Relaxed crystal structures

BaNbO2N (P4/mmm), relaxed in r2SCAN+rVV10:
{"group": "P4/mmm", "cell": {"a": 4.105, "c": 4.091}, "sites": [["Ba", "1a", 0, 0, 0], ["Nb", "1d", 0.5, 0.5, 0.5], ["O", "2e", 0, 0.5, 0.5], ["N", "1c", 0.5, 0.5, 0]]}

SrTaO2N (P4/mmm), relaxed in r2SCAN+rVV10:
{"group": "P4/mmm", "cell": {"a": 4.008, "c": 4.066}, "sites": [["Sr", "1a", 0, 0, 0], ["Ta", "1d", 0.5, 0.5, 0.5], ["O", "2e", 0, 0.5, 0.5], ["N", "1c", 0.5, 0.5, 0]]}

RaTaO2N (P4/mmm), relaxed in r2SCAN+rVV10:
{"group": "P4/mmm", "cell": {"a": 4.143, "c": 4.119}, "sites": [["Ra", "1a", 0, 0, 0], ["Ta", "1d", 0.5, 0.5, 0.5], ["O", "2e", 0, 0.5, 0.5], ["N", "1c", 0.5, 0.5, 0]]}

BaTaO2N (P4/mmm), relaxed in r2SCAN+rVV10:
{"group": "P4/mmm", "cell": {"a": 4.089, "c": 4.096}, "sites": [["Ba", "1a", 0, 0, 0], ["Ta", "1d", 0.5, 0.5, 0.5], ["O", "2e", 0, 0.5, 0.5], ["N", "1c", 0.5, 0.5, 0]]}

RaNbO2N (P4/mmm), relaxed in r2SCAN+rVV10:
{"group": "P4/mmm", "cell": {"a": 4.16, "c": 4.116}, "sites": [["Ra", "1a", 0, 0, 0], ["Nb", "1d", 0.5, 0.5, 0.5], ["O", "2e", 0, 0.5, 0.5], ["N", "1c", 0.5, 0.5, 0]]}
